Relaxed crystal structures

TiSiO4 (I41/amd), relaxed in r2SCAN:
{"group": "I4_1/amd", "origin": 2, "cell": {"a": 6.272, "c": 5.902}, "sites": [["Ti", "4a", 0, 0.75, 0.125], ["Si", "4b", 0, 0.25, 0.375], ["O", "16h", 0, 0.0583, 0.1915]]}
